Relaxed surfaces of ScCHfN (P4/nmm)

Miller indices refer to the conventional cell with roughly a = 3.2 Å, c = 9.2 Å. A slab's termination, or an adsorbate's site, needn't be the most stable one. Unless it was free, the lattice is the bulk crystal's, which may come from another functional.

A (001) slab (2 C, 2 Hf, 2 N and 2 Sc atoms), relaxed in RPBE:
8
Lattice="3.2678 0 0 0 3.2678 0 0 0 22.0075" pbc="T T F"
N 0.817 0.817 7.565
Sc 2.451 2.451 7.561
Hf 0.817 0.817 9.805
C 2.451 2.451 9.822
C 0.817 0.817 12.186
Hf 2.451 2.451 12.202
Sc 0.817 0.817 14.446
N 2.451 2.451 14.443

A (001) slab with H added as an adsorbate (8 C, 1 H, 8 Hf, 8 N and 8 Sc atoms), relaxed in RPBE with the first 16 atoms held:
33
Lattice="6.5355 0 0 0 6.5355 0 0 0 22.0075" pbc="T T F"
N 0.817 0.817 6.315
N 4.085 0.817 6.315
Sc 2.451 2.451 6.311
Sc 5.719 2.451 6.311
N 0.817 4.085 6.315
N 4.085 4.085 6.315
Sc 2.451 5.719 6.311
Sc 5.719 5.719 6.311
Hf 0.817 0.817 8.555
Hf 4.085 0.817 8.555
C 2.451 2.451 8.572
C 5.719 2.451 8.572
Hf 0.817 4.085 8.555
Hf 4.085 4.085 8.555
C 2.451 5.719 8.572
C 5.719 5.719 8.572
C 0.822 0.824 10.95
C 4.078 0.824 10.949
Hf 2.45 2.451 10.877
Hf 5.718 2.452 10.938
Hf 2.45 5.719 10.938
Hf 5.718 5.719 10.899
C 0.823 4.079 10.952
C 4.077 4.079 10.951
Sc 0.772 0.773 13.171
Sc 4.129 0.773 13.171
N 5.717 2.455 13.223
Sc 0.773 4.129 13.172
Sc 4.128 4.129 13.172
N 2.449 5.722 13.223
N 5.717 5.722 13.215
N 2.45 2.455 13.377
H 2.451 2.446 14.416
